Relaxed structures from a DFT study of these cases:
- the reaction Al(hfac)2* + F* + Hhfac(g) → Al(hfac)3* + HF(g) at a top Al atom (originally bonded to 4 F and 2 O) on amorphous AlOF
- the reaction Al(hfac)3* → Al vacancy + Al(hfac)3(g) at a top Al atom (originally bonded to 4 F and 2 O) on amorphous AlOF
- the reaction Al* + 3 F* → Al vacancy + AlF3(g) at a top Al atom (originally bonded to 4 F and 2 O) on amorphous AlOF
- the reaction Al* + 3 F* + 3 Hhfac(g) → Al vacancy + Al(hfac)3(g) + 3 HF(g) at a top Al atom (originally bonded to 4 F and 2 O) on amorphous AlOF
- the vacancy left by removing a top Al atom (originally bonded to 4 F and 2 O) and 3 F on amorphous AlOF
- a top Al atom (originally bonded to 4 F and 2 O) carrying 2 hfac (the surface has 2 F fewer) on amorphous AlOF
- a top Al atom (originally bonded to 4 F and 2 O) carrying 3 hfac (the surface has 3 F fewer) on amorphous AlOF

They can include metastable forms and reference structures, such as a clean host or a free molecule. Learned potentials proposed many of the starting structures, and made any amorphous part.

A slab (Al36C15F51H3O42), relaxed in r2SCAN+rVV10 with the first 50 atoms held:
147
Lattice="11.8 0 0 0 11.8 0 0 0 30" pbc="T T F"
F 10.697 7.894 6
F 9.956 0.698 6.312
F 0.081 10.541 6.388
F 7.578 2.884 6.626
F 10.168 3.12 6.922
Al 11.182 9.065 7.038
F 0.736 4.896 7.112
F 4.406 11.67 7.09
F 0.494 1.266 7.216
F 5.581 4.692 7.21
Al 8.903 1.732 7.39
Al 10.992 11.716 7.613
F 3.149 5.864 7.743
O 7.801 0.434 7.751
O 10.007 10.14 7.834
Al 11.315 3.894 7.93
F 7.989 8.231 7.868
F 2.638 10.022 7.952
Al 6.657 3.512 8.078
O 0.449 8.503 8.326
O 5.63 2.116 8.474
Al 1.987 4.706 8.517
Al 3.735 11.307 8.586
O 10.121 1.186 8.706
Al 4.669 5.369 8.722
Al 6.506 0.613 8.793
F 8.25 3.054 8.789
O 0.904 3.211 8.783
F 10.396 4.955 8.819
Al 1.187 1.349 8.881
O 0.516 11.398 8.9
O 2.969 1.115 9.017
O 3.532 3.892 8.958
O 5.281 7.063 9.12
Al 8.951 9.459 9.069
Al 6.886 7.761 9.151
Al 1.305 9.852 9.228
F 1.041 6.029 9.378
O 5.343 11.234 9.398
Al 4.187 2.355 9.492
O 6.14 4.533 9.494
Al 11.675 7.544 9.806
O 9.956 8.141 9.762
O 7.263 9.385 9.835
O 7.86 6.577 10.014
F 2.766 10.49 10.148
Al 9.255 0.782 10.188
F 3.42 5.972 10.242
F 9.342 10.8 10.253
O 7.462 0.971 10.381
F 0.76 1.495 10.629
O 0.78 8.876 10.719
Al 5.947 10.287 10.786
Al 4.512 7.182 10.922
Al 7.092 5.198 10.984
Al 9.275 7.007 11.032
O 4.897 1.945 11.06
O 11.025 6.393 11.207
O 5.038 8.852 11.157
Al 6.655 2.141 11.48
F 2.329 3.361 11.506
O 10.057 1.171 11.635
O 7.315 3.645 11.721
O 5.61 6.008 11.737
F 11.629 3.548 12.019
O 4.729 11.096 12.07
F 2.61 1.036 12.231
Al 1.044 2.181 12.199
F 7.169 10.479 12.181
O 8.342 5.974 12.267
O 3.286 7.78 12.287
O 9.164 8.306 12.279
Al 11.667 5.286 12.381
Al 0.744 9.325 12.406
Al 3.875 9.532 12.437
Al 4.494 1.015 12.582
O 1.545 5.419 12.819
Al 10.634 0.189 12.882
O 2.193 10.208 12.938
O 11.075 10.198 12.929
O 6.342 1.216 13.036
Al 2.859 4.131 13.055
O 0.443 0.835 13.237
F 4.122 2.878 13.281
F 0.767 7.831 13.281
Al 9.378 9.675 13.302
Al 8.151 7.292 13.411
Al 5.491 5.877 13.47
Al 2.454 6.803 13.481
Al 7.291 11.658 13.494
O 9.035 11.438 13.608
O 3.8 5.489 13.683
F 1.668 3.002 13.771
Al 1.963 11.756 13.828
F 10.96 5.189 13.984
O 6.415 7.285 13.954
F 4.788 9.246 14.069
F 3.679 0.475 14.17
O 8.155 8.977 14.368
O 6.283 4.693 14.582
F 9.166 6.648 14.666
Al 6.429 8.897 14.757
F 6.503 10.809 14.804
O 8.939 4.001 15.147
F 2.443 7.287 15.089
F 10.231 1.676 15.404
F 1.512 11.472 15.396
C 6.093 4.006 15.614
Al 10.017 5.432 15.592
C 8.338 3.074 15.742
F 3.734 3.625 15.91
F 8.408 0.733 16.13
C 6.993 3.061 16.094
O 11.115 6.846 16.144
C 9.167 1.851 16.194
F 0.697 9.116 16.289
C 4.802 4.245 16.43
O 6.494 8.289 16.442
F 4.549 5.56 16.478
O 11.058 4.276 16.577
H 6.651 2.329 16.812
C 0.392 6.826 16.799
F 1.045 2.223 16.921
O 8.643 5.989 16.911
C 0.382 4.473 17.147
C 0.869 8.214 17.238
C 1.038 5.68 17.263
F 9.582 1.969 17.454
F 4.948 3.812 17.687
F 2.134 8.222 17.651
C 6.706 8.292 17.686
C 0.953 3.215 17.804
H 1.982 5.756 17.776
F 6.35 10.602 17.86
C 8.336 6.375 18.056
F 2.167 3.432 18.328
F 0.093 8.568 18.294
F 4.662 9.305 18.268
C 7.463 7.41 18.448
C 5.982 9.437 18.417
F 0.141 2.825 18.799
F 8.9 4.294 19.005
F 10.369 5.883 19.146
C 9.053 5.61 19.193
H 7.412 7.579 19.513
F 6.254 9.498 19.723
F 8.614 5.91 20.416

A slab (Al36C15F51H3O42), relaxed in r2SCAN+rVV10 with the first 50 atoms held:
147
Lattice="11.8 0 0 0 11.8 0 0 0 30" pbc="T T F"
F 10.697 7.894 6
F 9.956 0.698 6.312
F 0.081 10.541 6.388
F 7.578 2.884 6.626
F 10.168 3.12 6.922
Al 11.182 9.065 7.038
F 0.736 4.896 7.112
F 4.406 11.67 7.09
F 0.494 1.266 7.216
F 5.581 4.692 7.21
Al 8.903 1.732 7.39
Al 10.992 11.716 7.613
F 3.149 5.864 7.743
O 7.801 0.434 7.751
O 10.007 10.14 7.834
Al 11.315 3.894 7.93
F 7.989 8.231 7.868
F 2.638 10.022 7.952
Al 6.657 3.512 8.078
O 0.449 8.503 8.326
O 5.63 2.116 8.474
Al 1.987 4.706 8.517
Al 3.735 11.307 8.586
O 10.121 1.186 8.706
Al 4.669 5.369 8.722
Al 6.506 0.613 8.793
F 8.25 3.054 8.789
O 0.904 3.211 8.783
F 10.396 4.955 8.819
Al 1.187 1.349 8.881
O 0.516 11.398 8.9
O 2.969 1.115 9.017
O 3.532 3.892 8.958
O 5.281 7.063 9.12
Al 8.951 9.459 9.069
Al 6.886 7.761 9.151
Al 1.305 9.852 9.228
F 1.041 6.029 9.378
O 5.343 11.234 9.398
Al 4.187 2.355 9.492
O 6.14 4.533 9.494
Al 11.675 7.544 9.806
O 9.956 8.141 9.762
O 7.263 9.385 9.835
O 7.86 6.577 10.014
F 2.766 10.49 10.148
Al 9.255 0.782 10.188
F 3.42 5.972 10.242
F 9.342 10.8 10.253
O 7.462 0.971 10.381
F 0.754 1.495 10.626
O 0.772 8.882 10.718
Al 5.948 10.283 10.783
Al 4.514 7.179 10.926
Al 7.09 5.2 10.986
Al 9.275 7.006 11.03
O 4.889 1.95 11.065
O 11.021 6.393 11.204
O 5.052 8.845 11.163
Al 6.648 2.137 11.482
F 2.319 3.362 11.499
O 10.048 1.174 11.638
O 5.627 6.02 11.746
O 7.279 3.651 11.751
F 11.614 3.547 12.014
O 4.721 11.091 12.057
F 2.607 1.043 12.23
Al 1.031 2.183 12.196
O 3.253 7.801 12.243
F 7.167 10.483 12.174
O 8.352 5.962 12.266
O 9.153 8.3 12.275
Al 11.647 5.284 12.384
Al 0.737 9.33 12.405
Al 3.864 9.533 12.419
Al 4.487 1.004 12.575
O 1.523 5.423 12.816
Al 10.625 0.189 12.885
O 2.185 10.214 12.943
O 11.062 10.198 12.927
O 6.328 1.206 13.03
Al 2.84 4.14 13.041
O 0.438 0.83 13.226
F 4.103 2.888 13.31
F 0.759 7.837 13.281
Al 9.364 9.674 13.293
Al 2.448 6.813 13.446
Al 8.15 7.277 13.413
Al 5.502 5.823 13.481
Al 7.278 11.649 13.497
O 3.791 5.514 13.6
O 9.024 11.438 13.61
F 1.65 3.007 13.762
Al 1.96 11.765 13.827
F 10.952 5.182 13.99
O 6.427 7.22 14.008
F 4.799 9.217 14.043
F 3.686 0.461 14.158
O 8.13 8.973 14.346
O 6.159 4.616 14.668
F 9.196 6.673 14.66
Al 6.418 8.868 14.759
F 6.49 10.807 14.806
F 2.48 7.3 15.055
O 8.916 4.084 15.226
F 10.396 1.787 15.328
F 1.522 11.532 15.406
C 6.041 3.673 15.483
Al 10.046 5.481 15.618
C 8.404 3.03 15.677
C 7.051 2.785 15.85
F 3.703 4.187 15.857
O 11.155 6.908 16.117
F 8.704 0.714 16.165
C 9.346 1.899 16.155
F 0.721 9.179 16.197
C 4.739 3.481 16.303
H 6.76 1.907 16.408
F 4.386 2.199 16.367
O 6.491 8.338 16.464
O 11.122 4.35 16.584
C 0.431 6.908 16.773
F 1.12 2.313 16.92
O 8.703 6.101 16.938
C 0.446 4.56 17.147
C 0.901 8.308 17.174
C 1.087 5.775 17.257
F 9.789 2.11 17.391
F 5.002 3.909 17.557
F 2.166 8.339 17.585
C 6.757 8.398 17.698
C 1.04 3.309 17.799
H 2.034 5.865 17.762
F 6.515 10.725 17.854
C 8.407 6.502 18.08
F 0.124 8.69 18.219
F 4.749 9.521 18.212
F 2.266 3.537 18.293
C 6.068 9.582 18.403
C 7.545 7.549 18.465
F 0.257 2.921 18.815
F 8.986 4.429 19.04
C 9.132 5.747 19.219
F 10.447 6.027 19.165
H 7.524 7.751 19.525
F 6.302 9.635 19.716
F 8.696 6.054 20.441

A slab (Al36C15F51H3O42), relaxed in r2SCAN+rVV10 with the first 50 atoms held:
147
Lattice="11.8 0 0 0 11.8 0 0 0 30" pbc="T T F"
F 10.697 7.894 6
F 9.956 0.698 6.312
F 0.081 10.541 6.388
F 7.578 2.884 6.626
F 10.168 3.12 6.922
Al 11.182 9.065 7.038
F 0.736 4.896 7.112
F 4.406 11.67 7.09
F 0.494 1.266 7.216
F 5.581 4.692 7.21
Al 8.903 1.732 7.39
Al 10.992 11.716 7.613
F 3.149 5.864 7.743
O 7.801 0.434 7.751
O 10.007 10.14 7.834
Al 11.315 3.894 7.93
F 7.989 8.231 7.868
F 2.638 10.022 7.952
Al 6.657 3.512 8.078
O 0.449 8.503 8.326
O 5.63 2.116 8.474
Al 1.987 4.706 8.517
Al 3.735 11.307 8.586
O 10.121 1.186 8.706
Al 4.669 5.369 8.722
Al 6.506 0.613 8.793
F 8.25 3.054 8.789
O 0.904 3.211 8.783
F 10.396 4.955 8.819
Al 1.187 1.349 8.881
O 0.516 11.398 8.9
O 2.969 1.115 9.017
O 3.532 3.892 8.958
O 5.281 7.063 9.12
Al 8.951 9.459 9.069
Al 6.886 7.761 9.151
Al 1.305 9.852 9.228
F 1.041 6.029 9.378
O 5.343 11.234 9.398
Al 4.187 2.355 9.492
O 6.14 4.533 9.494
Al 11.675 7.544 9.806
O 9.956 8.141 9.762
O 7.263 9.385 9.835
O 7.86 6.577 10.014
F 2.766 10.49 10.148
Al 9.255 0.782 10.188
F 3.42 5.972 10.242
F 9.342 10.8 10.253
O 7.462 0.971 10.381
F 0.783 1.504 10.629
O 0.831 8.851 10.719
Al 4.547 7.191 10.789
Al 5.926 10.286 10.779
Al 7.091 5.218 11.036
O 4.909 1.958 11.058
Al 9.28 7.009 11.095
O 4.872 8.887 11.074
O 11.051 6.397 11.161
Al 6.665 2.16 11.463
F 2.403 3.346 11.544
O 10.05 1.121 11.645
O 7.354 3.646 11.694
O 5.594 6.097 11.703
F 11.692 3.543 12.046
O 4.775 11.108 12.063
F 2.663 1.005 12.214
Al 1.092 2.173 12.203
F 7.168 10.393 12.197
O 8.296 5.984 12.306
Al 11.681 5.314 12.391
Al 0.767 9.317 12.397
O 9.256 8.196 12.469
Al 3.941 9.563 12.512
Al 4.527 1.03 12.594
O 3.631 7.628 12.694
Al 10.659 0.162 12.894
O 1.595 5.381 12.85
O 2.252 10.147 12.918
O 6.389 1.215 13.004
O 11.124 10.164 12.959
Al 2.917 4.085 13.128
O 0.507 0.769 13.185
F 0.927 7.81 13.236
F 4.163 2.806 13.333
Al 5.048 6.498 13.295
Al 7.373 11.67 13.403
Al 9.471 9.579 13.47
Al 8.192 7.133 13.625
O 9.082 11.355 13.642
Al 2.391 6.721 13.686
F 1.72 2.936 13.789
F 10.803 5.521 13.79
Al 1.997 11.711 13.807
O 3.829 5.4 13.879
O 6.365 7.37 14.016
F 4.878 9.418 14.066
F 3.696 0.412 14.172
F 10.242 2.078 14.244
O 8.265 8.852 14.566
Al 6.504 8.999 14.789
F 6.669 10.87 14.78
F 8.424 6.208 15.148
F 2.323 7.187 15.285
F 1.496 11.354 15.351
F 11.715 9.004 15.505
C 10.483 2.175 15.596
F 11.723 2.57 15.771
F 10.334 0.947 16.1
C 9.46 3.172 16.134
H 7.939 1.653 16.242
O 9.87 4.351 16.216
F 4.937 3.911 16.265
C 8.175 2.695 16.389
F 5.58 1.86 16.548
O 10.201 7.171 16.545
O 6.106 8.808 16.481
F 3.795 10.089 16.629
C 7.201 3.586 16.804
C 11.76 8.896 16.84
Al 8.924 5.856 16.855
C 5.75 3.118 16.968
O 7.381 4.806 17.078
C 11.135 7.571 17.291
F 1.207 9.046 17.257
F 11.017 9.901 17.347
C 5.616 8.966 17.628
O 7.857 7.164 17.748
C 4.496 10.012 17.75
F 5.06 11.212 17.983
F 5.387 3.184 18.257
O 9.795 5.383 18.471
C 11.552 6.976 18.475
C 7.141 7.426 18.739
C 6.056 8.312 18.763
F 3.67 9.739 18.766
C 10.841 5.885 18.966
H 0.604 7.363 19.01
H 5.544 8.492 19.693
F 0.348 4.141 19.831
F 7.471 5.424 19.97
C 7.502 6.75 20.083
C 11.362 5.162 20.215
F 8.74 7.126 20.452
F 10.365 4.667 20.944
F 0.293 5.973 20.991
F 6.669 7.099 21.07

A slab (Al36C15F51H3O42), relaxed in r2SCAN+rVV10 with the first 50 atoms held:
147
Lattice="11.8 0 0 0 11.8 0 0 0 30" pbc="T T F"
F 10.697 7.894 6
F 9.956 0.698 6.312
F 0.081 10.541 6.388
F 7.578 2.884 6.626
F 10.168 3.12 6.922
Al 11.182 9.065 7.038
F 0.736 4.896 7.112
F 4.406 11.67 7.09
F 0.494 1.266 7.216
F 5.581 4.692 7.21
Al 8.903 1.732 7.39
Al 10.992 11.716 7.613
F 3.149 5.864 7.743
O 7.801 0.434 7.751
O 10.007 10.14 7.834
Al 11.315 3.894 7.93
F 7.989 8.231 7.868
F 2.638 10.022 7.952
Al 6.657 3.512 8.078
O 0.449 8.503 8.326
O 5.63 2.116 8.474
Al 1.987 4.706 8.517
Al 3.735 11.307 8.586
O 10.121 1.186 8.706
Al 4.669 5.369 8.722
Al 6.506 0.613 8.793
F 8.25 3.054 8.789
O 0.904 3.211 8.783
F 10.396 4.955 8.819
Al 1.187 1.349 8.881
O 0.516 11.398 8.9
O 2.969 1.115 9.017
O 3.532 3.892 8.958
O 5.281 7.063 9.12
Al 8.951 9.459 9.069
Al 6.886 7.761 9.151
Al 1.305 9.852 9.228
F 1.041 6.029 9.378
O 5.343 11.234 9.398
Al 4.187 2.355 9.492
O 6.14 4.533 9.494
Al 11.675 7.544 9.806
O 9.956 8.141 9.762
O 7.263 9.385 9.835
O 7.86 6.577 10.014
F 2.766 10.49 10.148
Al 9.255 0.782 10.188
F 3.42 5.972 10.242
F 9.342 10.8 10.253
O 7.462 0.971 10.381
F 0.923 1.521 10.675
O 0.762 8.871 10.679
Al 7.024 5.168 10.879
Al 4.465 7.23 10.9
Al 5.946 10.259 10.918
O 4.853 1.971 11.049
Al 9.316 6.994 11.004
O 4.795 8.946 10.969
O 11.075 6.483 11.192
Al 6.616 2.138 11.467
O 10.285 1.19 11.577
O 7.256 3.652 11.671
O 5.722 6.168 11.683
F 8.708 5.517 11.945
F 11.298 3.742 11.996
O 4.574 11.186 11.99
Al 0.079 2.076 12.098
O 3.233 7.751 12.248
Al 3.631 9.607 12.251
Al 0.485 9.195 12.36
O 6.934 9.881 12.483
Al 4.531 1.056 12.581
Al 11.575 5.516 12.629
O 8.882 7.82 12.58
F 1.631 2.768 12.708
O 10.689 9.973 12.659
O 1.908 10.177 12.825
Al 10.454 11.726 12.838
Al 8.706 9.579 12.92
O 6.299 1.271 13.002
O 1.507 5.309 13.049
F 4.047 2.819 13.216
F 0.678 7.733 13.231
O 0.229 0.651 13.251
Al 5.566 5.981 13.406
O 8.821 11.458 13.372
Al 2.539 6.724 13.498
F 3.087 0.673 13.639
Al 2.742 4.013 13.604
O 3.921 5.439 13.682
Al 8.794 6.29 13.692
O 10.404 5.726 13.843
F 5.835 7.679 13.834
F 4.444 9.595 13.908
Al 1.635 11.561 13.886
O 7.129 5.516 14.047
Al 7.422 0.491 14.078
Al 6.216 9.397 14.15
F 10.16 2.42 14.201
F 8.08 9.244 14.538
F 6.363 11.097 14.772
F 2.545 7.363 15.033
F 2.415 3.537 15.166
F 7.959 1.35 15.387
C 10.468 2.59 15.52
O 8.683 4.107 15.456
F 1.387 11.207 15.467
F 11.612 3.265 15.566
O 8.362 6.843 15.587
F 4.77 1.276 15.663
O 6.117 3.624 15.842
Al 7.181 5.156 15.826
F 10.989 7.965 15.796
O 6.125 8.989 16.011
F 10.665 1.386 16.051
C 9.358 3.382 16.218
O 5.678 6.192 16.337
C 8.815 7.589 16.548
C 5.098 3.439 16.572
C 4.761 1.968 16.813
C 10.315 7.427 16.821
F 10.64 6.134 16.917
C 4.691 5.753 17.012
C 6.807 9.02 17.041
C 4.353 4.423 17.197
F 3.97 8.011 17.307
C 8.094 8.472 17.305
F 3.584 1.789 17.4
F 5.714 1.449 17.607
C 9.247 3.335 17.608
O 7.622 5.067 17.64
H 3.475 4.161 17.765
F 2.552 6.444 17.786
C 3.841 6.781 17.774
F 10.703 8.037 17.944
F 5.092 10.446 17.875
H 9.861 2.669 18.193
C 8.392 4.234 18.218
H 8.586 8.86 18.186
C 6.234 9.869 18.206
F 7.121 10.83 18.529
F 4.276 6.777 19.057
F 6.044 9.107 19.291
C 8.332 4.332 19.743
F 8.723 5.556 20.128
F 7.077 4.143 20.166
F 9.118 3.434 20.343

A slab (Al36C15F51H3O42), relaxed in r2SCAN+rVV10 with the first 50 atoms held:
147
Lattice="11.8 0 0 0 11.8 0 0 0 30" pbc="T T F"
F 10.697 7.894 6
F 9.956 0.698 6.312
F 0.081 10.541 6.388
F 7.578 2.884 6.626
F 10.168 3.12 6.922
Al 11.182 9.065 7.038
F 0.736 4.896 7.112
F 4.406 11.67 7.09
F 0.494 1.266 7.216
F 5.581 4.692 7.21
Al 8.903 1.732 7.39
Al 10.992 11.716 7.613
F 3.149 5.864 7.743
O 7.801 0.434 7.751
O 10.007 10.14 7.834
Al 11.315 3.894 7.93
F 7.989 8.231 7.868
F 2.638 10.022 7.952
Al 6.657 3.512 8.078
O 0.449 8.503 8.326
O 5.63 2.116 8.474
Al 1.987 4.706 8.517
Al 3.735 11.307 8.586
O 10.121 1.186 8.706
Al 4.669 5.369 8.722
Al 6.506 0.613 8.793
F 8.25 3.054 8.789
O 0.904 3.211 8.783
F 10.396 4.955 8.819
Al 1.187 1.349 8.881
O 0.516 11.398 8.9
O 2.969 1.115 9.017
O 3.532 3.892 8.958
O 5.281 7.063 9.12
Al 8.951 9.459 9.069
Al 6.886 7.761 9.151
Al 1.305 9.852 9.228
F 1.041 6.029 9.378
O 5.343 11.234 9.398
Al 4.187 2.355 9.492
O 6.14 4.533 9.494
Al 11.675 7.544 9.806
O 9.956 8.141 9.762
O 7.263 9.385 9.835
O 7.86 6.577 10.014
F 2.766 10.49 10.148
Al 9.255 0.782 10.188
F 3.42 5.972 10.242
F 9.342 10.8 10.253
O 7.462 0.971 10.381
F 0.976 1.479 10.723
O 0.751 8.879 10.697
Al 5.96 10.288 10.823
Al 4.493 7.189 10.887
Al 7.092 5.188 10.984
O 4.918 1.904 11.05
Al 9.232 7.013 11.061
O 4.973 8.878 11.113
F 2.723 3.451 11.201
O 10.98 6.457 11.182
Al 6.656 2.138 11.474
O 10.288 1.147 11.612
O 7.406 3.604 11.64
F 11.327 3.66 11.692
O 5.601 6.012 11.686
O 4.644 11.115 12.044
Al 0.099 2.032 12.098
O 3.237 7.721 12.223
F 7.23 10.392 12.196
O 8.287 5.933 12.337
O 8.903 8.247 12.286
Al 3.733 9.519 12.329
Al 11.544 5.332 12.372
Al 0.516 9.216 12.379
Al 4.554 1.015 12.568
O 1.45 5.321 12.715
Al 2.735 4.002 12.793
O 10.772 10.042 12.818
O 1.986 10.12 12.878
Al 10.504 11.768 12.921
O 6.314 1.271 13.062
Al 8.831 9.743 13.102
O 0.305 0.61 13.248
F 1.368 2.802 13.156
F 0.673 7.725 13.214
F 3.951 2.711 13.284
Al 5.339 5.867 13.387
Al 2.396 6.687 13.393
Al 7.979 7.215 13.5
O 3.706 5.319 13.56
O 8.902 11.529 13.633
F 3.186 0.56 13.737
F 10.736 5.258 13.83
F 10.377 2.552 13.933
O 6.182 7.297 13.948
F 4.546 9.321 13.942
Al 1.684 11.51 13.909
Al 7.314 0.334 14.111
F 6.365 4.728 14.273
O 7.933 8.919 14.405
Al 6.141 8.959 14.679
F 6.299 10.865 14.698
F 2.462 7.238 14.966
F 10.446 7.884 15.065
C 10.641 2.548 15.267
O 8.564 3.672 15.346
O 8.291 6.266 15.352
F 0.066 2.991 15.477
F 1.401 11.235 15.506
O 7.515 1.164 15.691
F 10.582 1.263 15.666
Al 7.138 4.738 15.88
C 9.589 3.367 16.004
O 5.866 3.408 16.276
C 8.617 7.073 16.34
C 10.063 7.559 16.303
F 5.74 8.891 16.307
O 6.004 6.033 16.646
F 10.851 6.554 16.724
F 8.421 10.675 16.662
F 3.18 2.878 16.838
C 7.172 0.872 16.885
F 10.266 8.606 17.101
C 5.488 2.618 17.162
C 9.845 3.581 17.355
C 6.459 6.93 17.392
C 7.801 7.396 17.38
C 6.173 1.479 17.615
C 8.002 11.568 17.557
O 7.734 4.552 17.68
C 4.122 2.969 17.787
H 10.773 3.252 17.796
F 9.089 0.344 18.109
C 8.835 4.123 18.126
F 4.255 7.403 18.135
H 8.131 8.093 18.134
F 4.134 4.216 18.255
H 5.862 1.018 18.54
C 5.517 7.389 18.513
F 7.338 10.933 18.521
F 3.794 2.143 18.786
F 5.855 8.577 19.015
F 5.656 6.477 19.507
C 8.964 4.214 19.647
F 8.778 5.477 20.047
F 10.161 3.807 20.076
F 8.026 3.449 20.222
